Relaxed structures from a DFT study of benzene adsorbed on Si(100)-(2×1), with one Cl on each dimer atom

They can include metastable forms and reference structures, such as a clean host or a free molecule. Learned potentials proposed many of the starting structures, and made any amorphous part.

A slab (C6Cl8H22Si56), relaxed in r2SCAN+rVV10 with the first 32 atoms held:
92
Lattice="10.8715 0 0 0 10.8715 0 0 0 32" pbc="T T F"
H 0.805 0.805 5.004
H 6.24 0.804 5
H 1.913 1.913 5.004
H 7.35 1.914 5
H 3.523 3.523 5.004
H 8.958 3.522 5
H 4.63 4.63 5.004
H 10.068 4.632 5
H 0.804 6.24 5
H 6.241 6.241 5.004
H 7.348 7.348 5.004
H 1.914 7.35 5
H 3.522 8.958 5
H 8.959 8.959 5.004
H 4.632 10.068 5
H 10.066 10.066 5.004
Si 0 0 5.927
Si 5.436 0 5.927
Si 2.718 2.718 5.927
Si 8.154 2.718 5.927
Si 0 5.436 5.927
Si 5.436 5.436 5.927
Si 2.718 8.154 5.927
Si 8.154 8.154 5.927
Si 4.077 1.359 7.286
Si 9.513 1.359 7.286
Si 1.359 4.077 7.286
Si 6.795 4.077 7.286
Si 4.077 6.795 7.286
Si 9.513 6.795 7.286
Si 1.359 9.513 7.286
Si 6.795 9.513 7.286
Si 8.132 0.022 8.643
Si 5.458 2.696 8.643
Si 10.85 2.74 8.643
Si 8.175 5.415 8.643
Si 2.697 5.457 8.643
Si 0.022 8.132 8.643
Si 5.414 8.176 8.643
Si 2.74 10.85 8.643
Si 1.36 1.359 9.921
Si 4.078 4.077 9.923
Si 6.794 6.795 9.922
Si 9.512 9.513 9.922
Si 6.794 1.359 10.078
Si 9.511 4.077 10.076
Si 1.36 6.795 10.077
Si 4.077 9.513 10.078
Si 0 0.001 11.242
Si 2.719 2.717 11.243
Si 5.436 5.436 11.246
Si 8.152 8.154 11.244
Si 5.436 0 11.476
Si 8.152 2.718 11.474
Si 0 5.435 11.471
Si 2.72 8.153 11.473
Si 9.577 1.293 12.723
Si 4.011 1.426 12.727
Si 1.425 4.011 12.72
Si 6.728 4.142 12.728
Si 4.141 6.728 12.727
Si 9.447 6.86 12.721
Si 6.859 9.446 12.728
Si 1.294 9.579 12.722
Si 2.212 0.505 13.936
Si 0.502 2.216 13.932
Si 4.927 3.226 13.941
Si 3.214 4.936 13.942
Si 7.653 5.939 13.939
Si 5.939 7.648 13.941
Si 10.37 8.656 13.932
Si 8.659 10.367 13.937
Cl 2.702 0.009 15.876
Cl 0.016 2.728 15.865
Cl 5.424 2.732 15.879
Cl 2.704 5.426 15.871
Cl 8.165 5.444 15.873
Cl 0.002 8.142 15.86
Cl 5.443 8.141 15.879
Cl 8.169 10.862 15.876
H 9.72 6.621 18.52
H 9.785 4.149 18.574
C 10.652 6.108 18.726
C 10.689 4.719 18.755
H 0.912 7.922 18.937
H 1.046 2.977 19.036
C 1.015 4.06 19.017
C 0.94 6.839 18.959
C 2.174 4.791 19.25
C 2.137 6.181 19.22
H 3.107 4.278 19.448
H 3.041 6.751 19.398

A slab (C6Cl8H22Si56), relaxed in r2SCAN+rVV10 with the first 32 atoms held:
92
Lattice="10.8715 0 0 0 10.8715 0 0 0 32" pbc="T T F"
H 0.805 0.805 5.004
H 6.24 0.804 5
H 1.913 1.913 5.004
H 7.35 1.914 5
H 3.523 3.523 5.004
H 8.958 3.522 5
H 4.63 4.63 5.004
H 10.068 4.632 5
H 0.804 6.24 5
H 6.241 6.241 5.004
H 7.348 7.348 5.004
H 1.914 7.35 5
H 3.522 8.958 5
H 8.959 8.959 5.004
H 4.632 10.068 5
H 10.066 10.066 5.004
Si 0 0 5.927
Si 5.436 0 5.927
Si 2.718 2.718 5.927
Si 8.154 2.718 5.927
Si 0 5.436 5.927
Si 5.436 5.436 5.927
Si 2.718 8.154 5.927
Si 8.154 8.154 5.927
Si 4.077 1.359 7.286
Si 9.513 1.359 7.286
Si 1.359 4.077 7.286
Si 6.795 4.077 7.286
Si 4.077 6.795 7.286
Si 9.513 6.795 7.286
Si 1.359 9.513 7.286
Si 6.795 9.513 7.286
Si 8.131 0.023 8.643
Si 5.457 2.697 8.643
Si 10.849 2.74 8.643
Si 8.174 5.415 8.643
Si 2.696 5.458 8.643
Si 0.021 8.133 8.643
Si 5.413 8.177 8.643
Si 2.739 10.85 8.643
Si 1.359 1.36 9.921
Si 4.077 4.078 9.923
Si 6.793 6.795 9.922
Si 9.512 9.513 9.922
Si 6.793 1.359 10.078
Si 9.51 4.077 10.076
Si 1.359 6.796 10.076
Si 4.077 9.514 10.078
Si -0.001 0.002 11.243
Si 2.718 2.718 11.243
Si 5.434 5.438 11.246
Si 8.15 8.155 11.243
Si 5.434 0.002 11.476
Si 8.15 2.719 11.475
Si 10.87 5.436 11.471
Si 2.718 8.155 11.474
Si 9.575 1.294 12.723
Si 4.01 1.427 12.728
Si 1.423 4.012 12.719
Si 6.725 4.143 12.728
Si 4.138 6.729 12.727
Si 9.445 6.862 12.72
Si 6.857 9.447 12.728
Si 1.292 9.579 12.723
Si 2.21 0.505 13.937
Si 0.5 2.217 13.932
Si 4.924 3.228 13.941
Si 3.21 4.938 13.943
Si 7.65 5.941 13.936
Si 5.936 7.649 13.94
Si 10.368 8.656 13.933
Si 8.658 10.367 13.937
Cl 2.699 0.012 15.877
Cl 0.013 2.733 15.863
Cl 5.42 2.733 15.88
Cl 2.694 5.428 15.871
Cl 8.162 5.447 15.871
Cl 5.441 8.142 15.879
Cl 10.868 8.141 15.862
Cl 8.167 10.864 15.876
H 9.662 4.18 18.576
H 9.551 6.653 18.58
C 10.558 4.763 18.758
C 10.495 6.152 18.762
H 0.948 3.038 18.982
C 0.898 4.12 18.991
C 0.772 6.899 18.999
H 0.723 7.982 19.003
C 2.046 4.867 19.226
C 1.984 6.257 19.23
H 2.992 4.367 19.4
H 2.88 6.839 19.411

A slab (C6Cl8H22Si56), relaxed in r2SCAN+rVV10 with the first 32 atoms held:
92
Lattice="10.8715 0 0 0 10.8715 0 0 0 32" pbc="T T F"
H 0.805 0.805 5.004
H 6.24 0.804 5
H 1.913 1.913 5.004
H 7.35 1.914 5
H 3.523 3.523 5.004
H 8.958 3.522 5
H 4.63 4.63 5.004
H 10.068 4.632 5
H 0.804 6.24 5
H 6.241 6.241 5.004
H 7.348 7.348 5.004
H 1.914 7.35 5
H 3.522 8.958 5
H 8.959 8.959 5.004
H 4.632 10.068 5
H 10.066 10.066 5.004
Si 0 0 5.927
Si 5.436 0 5.927
Si 2.718 2.718 5.927
Si 8.154 2.718 5.927
Si 0 5.436 5.927
Si 5.436 5.436 5.927
Si 2.718 8.154 5.927
Si 8.154 8.154 5.927
Si 4.077 1.359 7.286
Si 9.513 1.359 7.286
Si 1.359 4.077 7.286
Si 6.795 4.077 7.286
Si 4.077 6.795 7.286
Si 9.513 6.795 7.286
Si 1.359 9.513 7.286
Si 6.795 9.513 7.286
Si 8.132 0.022 8.643
Si 5.458 2.696 8.642
Si 10.851 2.739 8.643
Si 8.176 5.414 8.643
Si 2.696 5.458 8.643
Si 0.022 8.132 8.642
Si 5.415 8.176 8.643
Si 2.74 10.849 8.643
Si 1.36 1.357 9.923
Si 4.077 4.076 9.921
Si 6.795 6.795 9.923
Si 9.513 9.512 9.922
Si 6.794 1.358 10.077
Si 9.513 4.076 10.076
Si 1.36 6.796 10.077
Si 4.078 9.513 10.079
Si 2.72 2.716 11.242
Si 5.436 5.436 11.243
Si 8.154 8.155 11.246
Si 0 10.87 11.246
Si 5.437 -0.001 11.477
Si 8.154 2.716 11.472
Si 0.001 5.436 11.471
Si 2.718 8.155 11.476
Si 9.579 1.294 12.724
Si 4.011 1.423 12.727
Si 1.426 4.011 12.719
Si 6.729 4.14 12.721
Si 4.144 6.729 12.725
Si 9.448 6.86 12.723
Si 6.862 9.448 12.73
Si 1.294 9.579 12.73
Si 2.208 0.51 13.94
Si 0.499 2.223 13.939
Si 4.933 3.222 13.936
Si 3.221 4.931 13.932
Si 7.652 5.935 13.934
Si 5.943 7.646 13.939
Si 10.368 8.655 13.94
Si 8.661 10.37 13.942
Cl 2.699 0.02 15.88
Cl 0.002 2.727 15.865
Cl 5.43 2.732 15.875
Cl 2.712 5.41 15.867
Cl 8.165 5.423 15.861
Cl 5.449 8.136 15.878
Cl 10.861 8.144 15.876
Cl 8.171 10.87 15.88
H 9.769 6.201 18.471
H 1.366 6.149 18.609
C 10.279 5.273 18.7
C 0.795 5.243 18.776
H 8.464 4.133 18.858
C 9.546 4.111 18.918
H 2.533 4.027 19.12
C 1.451 4.051 19.067
C 10.201 2.92 19.213
C 0.718 2.891 19.287
H 9.631 2.014 19.38
H 1.229 1.962 19.51

A slab (C6Cl8H22Si56), relaxed in r2SCAN+rVV10 with the first 32 atoms held:
92
Lattice="10.8715 0 0 0 10.8715 0 0 0 32" pbc="T T F"
H 0.805 0.805 5.004
H 6.24 0.804 5
H 1.913 1.913 5.004
H 7.35 1.914 5
H 3.523 3.523 5.004
H 8.958 3.522 5
H 4.63 4.63 5.004
H 10.068 4.632 5
H 0.804 6.24 5
H 6.241 6.241 5.004
H 7.348 7.348 5.004
H 1.914 7.35 5
H 3.522 8.958 5
H 8.959 8.959 5.004
H 4.632 10.068 5
H 10.066 10.066 5.004
Si 0 0 5.927
Si 5.436 0 5.927
Si 2.718 2.718 5.927
Si 8.154 2.718 5.927
Si 0 5.436 5.927
Si 5.436 5.436 5.927
Si 2.718 8.154 5.927
Si 8.154 8.154 5.927
Si 4.077 1.359 7.286
Si 9.513 1.359 7.286
Si 1.359 4.077 7.286
Si 6.795 4.077 7.286
Si 4.077 6.795 7.286
Si 9.513 6.795 7.286
Si 1.359 9.513 7.286
Si 6.795 9.513 7.286
Si 8.132 0.022 8.643
Si 5.458 2.696 8.643
Si 10.85 2.74 8.643
Si 8.176 5.414 8.642
Si 2.697 5.457 8.643
Si 0.022 8.132 8.643
Si 5.414 8.176 8.642
Si 2.74 10.85 8.643
Si 1.36 1.36 9.922
Si 4.077 4.075 9.922
Si 6.795 6.794 9.921
Si 9.513 9.513 9.922
Si 6.795 1.36 10.078
Si 9.512 4.076 10.077
Si 1.359 6.794 10.076
Si 4.078 9.514 10.076
Si 0 0.002 11.244
Si 2.718 2.717 11.246
Si 5.437 5.434 11.242
Si 8.153 8.154 11.242
Si 5.436 0.001 11.474
Si 8.154 2.718 11.476
Si 0.001 5.434 11.472
Si 2.719 8.154 11.471
Si 9.58 1.294 12.728
Si 4.013 1.425 12.728
Si 1.426 4.013 12.726
Si 6.729 4.142 12.726
Si 4.143 6.729 12.719
Si 9.447 6.859 12.72
Si 6.862 9.448 12.723
Si 1.294 9.578 12.721
Si 2.215 0.501 13.939
Si 0.507 2.215 13.94
Si 4.928 3.227 13.939
Si 3.219 4.94 13.94
Si 7.651 5.941 13.935
Si 5.939 7.65 13.931
Si 10.37 8.655 13.931
Si 8.66 10.366 13.936
Cl 0.015 2.713 15.878
Cl 5.422 2.733 15.878
Cl 2.726 5.446 15.868
Cl 8.147 5.45 15.874
Cl 0.011 8.147 15.859
Cl 5.429 8.133 15.865
Cl 2.71 10.862 15.874
Cl 8.164 10.857 15.875
H 1.574 9.147 18.486
H 4.044 9.085 18.582
C 2.084 8.216 18.705
C 3.473 8.181 18.758
H 0.268 7.084 18.893
C 1.351 7.057 18.933
C 4.128 6.987 19.036
H 5.211 6.958 19.072
C 2.006 5.863 19.213
C 3.395 5.828 19.265
H 1.434 4.959 19.387
H 3.906 4.896 19.476
